Relaxed structures: In(101) on In2O3(01−12) (corundum structure)

The metal film is strained to fit the substrate, and the learned potential PET-MAD placed it. DFT then relaxed the substrate's upper half and the film's two nearest planes, with the rest of the film rigid.

The interface (76 In and 54 O atoms), relaxed in r2SCAN+rVV10:
130
Lattice="0 5.7782 0 -16.4918 0 0 0 0 31.8407" pbc="T T F"
O -15.674 1.825 5.5
O -10.177 1.825 5.5
O -4.679 1.825 5.5
O -14.564 4.714 5.5
O -9.067 4.714 5.5
O -3.57 4.714 5.5
In -13.867 0.891 5.866
In -8.369 0.891 5.866
In -2.872 0.891 5.866
In -16.372 3.78 5.866
In -10.874 3.78 5.866
In -5.377 3.78 5.866
O -12.63 2.499 6.536
O -7.133 2.499 6.536
O -1.636 2.499 6.536
O -12.11 5.388 6.536
O -6.613 5.388 6.536
O -1.116 5.388 6.536
In -11.013 1.202 7.462
In -5.516 1.202 7.462
In -0.019 1.202 7.462
In -13.728 4.092 7.462
In -8.23 4.092 7.462
In -2.733 4.092 7.462
O -14.567 0.398 7.88
O -9.07 0.398 7.88
O -3.573 0.398 7.88
O -15.671 3.287 7.88
O -10.173 3.287 7.88
O -4.676 3.287 7.88
O -11.818 1.434 9.427
O -6.321 1.434 9.427
O -0.824 1.434 9.427
O -12.921 4.324 9.427
O -7.424 4.324 9.427
O -1.926 4.324 9.427
In -13.745 0.615 9.801
In -8.248 0.615 9.801
In -2.75 0.615 9.801
In -10.995 3.504 9.801
In -5.497 3.504 9.801
In 0 3.504 9.801
O -14.863 2.204 10.639
O -9.366 2.204 10.639
O -3.869 2.204 10.639
O -15.372 5.093 10.639
O -9.875 5.093 10.639
O -4.378 5.093 10.639
In -11.004 0.898 11.46
In -5.484 0.908 11.477
In -0.005 0.907 11.488
In -13.758 3.797 11.477
In -8.238 3.787 11.46
In -2.745 3.796 11.488
O -12.93 0.079 11.817
O -7.409 0.076 11.796
O -1.936 0.089 11.841
O -11.833 2.966 11.796
O -6.312 2.968 11.817
O -0.813 2.978 11.841
O -10.179 1.157 13.402
O -9.065 4.046 13.402
O -15.709 1.134 13.461
O -4.7 1.138 13.453
O -14.542 4.028 13.454
O -3.534 4.023 13.46
In -8.245 0.347 13.705
In -10.998 3.237 13.705
In -13.76 0.344 13.752
In -2.757 0.332 13.796
In -16.486 3.221 13.796
In -5.482 3.232 13.751
O -12.608 1.913 14.596
O -7.156 1.947 14.601
O -12.087 4.836 14.601
O -6.635 4.801 14.595
O -1.626 1.914 14.686
O -1.125 4.803 14.685
In -10.95 0.66 15.426
In -8.292 3.549 15.425
In 0.002 0.644 15.528
In -5.547 0.654 15.476
In -13.695 3.544 15.477
In -2.752 3.533 15.527
O -10.23 2.722 15.745
O -9.012 5.611 15.745
O -15.629 2.679 15.824
O -4.728 2.697 15.801
O -14.513 5.588 15.804
O -3.614 5.567 15.825
In -7.763 0.352 17.541
In -11.477 3.244 17.541
In -13.846 0.425 17.811
In -5.397 3.302 17.809
In -3.616 0.207 18.006
In -15.628 3.1 18.005
In -0.56 0.103 18.447
In -2.191 2.991 18.447
In -10.771 0.272 18.553
In -8.471 3.161 18.556
In -13.805 2.407 20.692
In -5.434 5.299 20.685
In -10.629 2.532 20.873
In -8.614 5.423 20.875
In -0.489 2.342 21.03
In -3.889 2.371 20.982
In -2.255 5.231 21.032
In -15.348 5.259 20.98
In -7.007 2.409 21.076
In -12.23 5.295 21.075
In -15.388 1.391 23.683
In -12.09 1.391 23.683
In -8.791 1.391 23.683
In -5.493 1.391 23.683
In -2.195 1.391 23.683
In -13.739 4.28 23.683
In -10.441 4.28 23.683
In -7.142 4.28 23.683
In -3.844 4.28 23.683
In -0.545 4.28 23.683
In -13.739 0.241 26.382
In -10.441 0.241 26.382
In -7.142 0.241 26.382
In -3.844 0.241 26.382
In -0.546 0.241 26.382
In -15.388 3.13 26.382
In -12.09 3.13 26.382
In -8.791 3.13 26.382
In -5.493 3.13 26.382
In -2.195 3.13 26.382

The strained film alone (40 In atoms), relaxed in r2SCAN+rVV10:
40
Lattice="0 5.7782 0 -16.4918 0 0 0 0 31.8407" pbc="T T F"
In -10.443 0.227 18.399
In -7.138 0.234 18.399
In -13.739 0.303 18.378
In -3.799 0.262 18.385
In -0.529 0.258 18.39
In -12.139 3.132 18.443
In -8.794 3.108 18.394
In -2.21 3.147 18.393
In -15.43 3.15 18.381
In -5.495 3.208 18.381
In -13.745 2.169 21.045
In -10.445 2.161 21.078
In -7.161 2.165 21.069
In -3.854 2.158 21.071
In -0.552 2.16 21.063
In -2.183 5.047 21.063
In -15.379 5.052 21.073
In -12.076 5.054 21.067
In -8.78 5.051 21.062
In -5.48 5.053 21.064
In -15.388 1.391 23.683
In -12.09 1.391 23.683
In -8.791 1.391 23.683
In -5.493 1.391 23.683
In -2.195 1.391 23.683
In -13.739 4.28 23.683
In -10.441 4.28 23.683
In -7.142 4.28 23.683
In -3.844 4.28 23.683
In -0.545 4.28 23.683
In -13.739 0.241 26.382
In -10.441 0.241 26.382
In -7.142 0.241 26.382
In -3.844 0.241 26.382
In -0.546 0.241 26.382
In -15.388 3.13 26.382
In -12.09 3.13 26.382
In -8.791 3.13 26.382
In -5.493 3.13 26.382
In -2.195 3.13 26.382

The substrate's slab alone (36 In and 54 O atoms), relaxed in r2SCAN+rVV10:
90
Lattice="0 5.7782 0 -16.4918 0 0 0 0 31.8407" pbc="T T F"
O -15.674 1.825 5.5
O -10.177 1.825 5.5
O -4.679 1.825 5.5
O -14.564 4.714 5.5
O -9.067 4.714 5.5
O -3.57 4.714 5.5
In -13.867 0.891 5.866
In -8.369 0.891 5.866
In -2.872 0.891 5.866
In -16.372 3.78 5.866
In -10.874 3.78 5.866
In -5.377 3.78 5.866
O -12.63 2.499 6.536
O -7.133 2.499 6.536
O -1.636 2.499 6.536
O -12.11 5.388 6.536
O -6.613 5.388 6.536
O -1.116 5.388 6.536
In -11.013 1.202 7.462
In -5.516 1.202 7.462
In -0.019 1.202 7.462
In -13.728 4.092 7.462
In -8.23 4.092 7.462
In -2.733 4.092 7.462
O -14.567 0.398 7.88
O -9.07 0.398 7.88
O -3.573 0.398 7.88
O -15.671 3.287 7.88
O -10.173 3.287 7.88
O -4.676 3.287 7.88
O -11.818 1.434 9.427
O -6.321 1.434 9.427
O -0.824 1.434 9.427
O -12.921 4.324 9.427
O -7.424 4.324 9.427
O -1.926 4.324 9.427
In -13.745 0.615 9.801
In -8.248 0.615 9.801
In -2.75 0.615 9.801
In -10.995 3.504 9.801
In -5.497 3.504 9.801
In 0 3.504 9.801
O -14.863 2.204 10.639
O -9.366 2.204 10.639
O -3.869 2.204 10.639
O -15.372 5.093 10.639
O -9.875 5.093 10.639
O -4.378 5.093 10.639
In -10.995 0.904 11.472
In -5.498 0.904 11.472
In -0.001 0.904 11.472
In -13.744 3.793 11.472
In -8.247 3.793 11.472
In -2.75 3.793 11.472
O -12.921 0.084 11.845
O -7.424 0.084 11.845
O -1.927 0.084 11.845
O -11.818 2.974 11.845
O -6.321 2.974 11.845
O -0.824 2.974 11.845
O -15.672 1.12 13.392
O -10.175 1.12 13.392
O -4.678 1.12 13.392
O -14.567 4.009 13.392
O -9.07 4.009 13.392
O -3.573 4.009 13.392
In -13.729 0.316 13.81
In -8.231 0.316 13.81
In -2.734 0.316 13.81
In -11.013 3.205 13.81
In -5.516 3.205 13.81
In -0.019 3.205 13.81
O -12.631 1.908 14.735
O -7.134 1.908 14.735
O -1.636 1.908 14.735
O -12.112 4.797 14.736
O -6.614 4.797 14.736
O -1.117 4.797 14.736
In -16.373 0.627 15.405
In -10.876 0.627 15.405
In -5.378 0.627 15.405
In -13.867 3.516 15.405
In -8.37 3.516 15.405
In -2.873 3.516 15.405
O -15.675 2.584 15.771
O -10.178 2.584 15.771
O -4.681 2.584 15.771
O -14.565 5.473 15.771
O -9.068 5.473 15.771
O -3.57 5.473 15.771

The strained film alone (40 In atoms), relaxed in r2SCAN+rVV10:
40
Lattice="0 5.7782 0 -16.4918 0 0 0 0 31.8407" pbc="T T F"
In -13.747 0.809 17.755
In -10.448 0.809 17.755
In -7.15 0.809 17.755
In -3.852 0.809 17.755
In -0.553 0.809 17.755
In -15.396 3.698 17.755
In -12.098 3.699 17.755
In -8.799 3.698 17.755
In -5.501 3.699 17.755
In -2.203 3.699 17.755
In -13.746 2.616 20.452
In -10.448 2.616 20.452
In -7.15 2.616 20.452
In -3.851 2.616 20.452
In -0.553 2.616 20.452
In -15.396 5.505 20.452
In -12.097 5.505 20.452
In -8.799 5.505 20.452
In -5.501 5.505 20.452
In -2.202 5.505 20.452
In -15.397 1.504 23.099
In -12.098 1.504 23.099
In -8.8 1.504 23.099
In -5.501 1.504 23.099
In -2.203 1.504 23.099
In -13.747 4.393 23.099
In -10.449 4.393 23.099
In -7.151 4.393 23.099
In -3.852 4.393 23.099
In -0.554 4.393 23.099
In -13.747 0.354 25.798
In -10.449 0.354 25.798
In -7.151 0.354 25.798
In -3.852 0.354 25.798
In -0.554 0.354 25.798
In -15.397 3.243 25.798
In -12.098 3.243 25.798
In -8.8 3.243 25.798
In -5.502 3.243 25.798
In -2.203 3.243 25.798
